Relaxed crystal structures

Mn2Al3 (I4/mmm), relaxed in r2SCAN+rVV10:
{"group": "I4/mmm", "cell": {"a": 2.768, "c": 18.408}, "sites": [["Al", "2a", 0, 0, 0], ["Mn", "4e", 0, 0, 0.4027], ["Al", "4e", 0, 0, 0.1926]]}

Mn2Al3 (I4/mmm), no spin, relaxed in r2SCAN+rVV10:
{"group": "I4/mmm", "cell": {"a": 2.642, "c": 18.562}, "sites": [["Al", "2a", 0, 0, 0], ["Mn", "4e", 0, 0, 0.4046], ["Al", "4e", 0, 0, 0.1886]]}

Th2CoC2 (I4/mmm), relaxed in r2SCAN+rVV10:
{"group": "I4/mmm", "cell": {"a": 3.789, "c": 12.152}, "sites": [["Co", "2a", 0, 0, 0], ["Th", "4e", 0, 0, 0.3575], ["C", "4e", 0, 0, 0.1544]]}

Li2CoH2 (I4/mmm), relaxed in r2SCAN+rVV10:
{"group": "I4/mmm", "cell": {"a": 2.793, "c": 10.539}, "sites": [["Co", "2a", 0, 0, 0], ["Li", "4e", 0, 0, 0.3471], ["H", "4e", 0, 0, 0.1553]]}

Na2RhH2 (I4/mmm), relaxed in r2SCAN+rVV10:
{"group": "I4/mmm", "cell": {"a": 3.31, "c": 11.511}, "sites": [["Rh", "2a", 0, 0, 0], ["Na", "4e", 0, 0, 0.3556], ["H", "4e", 0, 0, 0.1478]]}

La2CoN2 (I4/mmm), relaxed in r2SCAN+rVV10:
{"group": "I4/mmm", "cell": {"a": 3.777, "c": 11.947}, "sites": [["Co", "2a", 0, 0, 0], ["La", "4e", 0, 0, 0.3567], ["N", "4e", 0, 0, 0.1521]]}

Co2Zn3 (I4/mmm), relaxed in optB86b-vdW:
{"group": "I4/mmm", "cell": {"a": 2.829, "c": 15.062}, "sites": [["Zn", "2a", 0, 0, 0], ["Co", "4e", 0, 0, 0.4034], ["Zn", "4e", 0, 0, 0.1919]]}

Co3Ga2 (I4/mmm), relaxed in r2SCAN+rVV10:
{"group": "I4/mmm", "cell": {"a": 2.86, "c": 14.11}, "sites": [["Co", "2a", 0, 0, 0], ["Ga", "4e", 0, 0, 0.4002], ["Co", "4e", 0, 0, 0.2036]]}

Co3Al2 (I4/mmm), relaxed in r2SCAN+rVV10:
{"group": "I4/mmm", "cell": {"a": 2.835, "c": 14.159}, "sites": [["Co", "2a", 0, 0, 0], ["Al", "4e", 0, 0, 0.4009], ["Co", "4e", 0, 0, 0.2036]]}

Co2RhGa2 (I4/mmm), relaxed in r2SCAN+rVV10:
{"group": "I4/mmm", "cell": {"a": 2.949, "c": 14.25}, "sites": [["Rh", "2a", 0, 0, 0], ["Ga", "4e", 0, 0, 0.3918], ["Co", "4e", 0, 0, 0.2055]]}

Co2RhZn2 (I4/mmm), relaxed in optB86b-vdW:
{"group": "I4/mmm", "cell": {"a": 2.917, "c": 14.507}, "sites": [["Rh", "2a", 0, 0, 0], ["Zn", "4e", 0, 0, 0.3936], ["Co", "4e", 0, 0, 0.2086]]}

Co2NiGa2 (I4/mmm), relaxed in r2SCAN+rVV10:
{"group": "I4/mmm", "cell": {"a": 2.909, "c": 13.844}, "sites": [["Ni", "2a", 0, 0, 0], ["Ga", "4e", 0, 0, 0.3976], ["Co", "4e", 0, 0, 0.2027]]}

Co3Ga2 (P4/mmm), relaxed in r2SCAN+rVV10:
{"group": "P4/mmm", "cell": {"a": 2.853, "c": 14.1}, "sites": [["Co", "1a", 0, 0, 0], ["Co", "1d", 0.5, 0.5, 0.5], ["Co", "2g", 0, 0, 0.1999], ["Co", "2g", 0, 0, 0.405], ["Ga", "2h", 0.5, 0.5, 0.0999], ["Ga", "2h", 0.5, 0.5, 0.3005]]}

Co3Ga2 (R-3m), relaxed in r2SCAN+rVV10:
{"group": "R-3m", "cell": {"a": 4.011, "c": 24.768}, "sites": [["Co", "3a", 0, 0, 0], ["Co", "3b", 0, 0, 0.5], ["Co", "6c", 0, 0, 0.0988], ["Co", "6c", 0, 0, 0.3017], ["Ga", "6c", 0, 0, 0.1993], ["Ga", "6c", 0, 0, 0.3999]]}
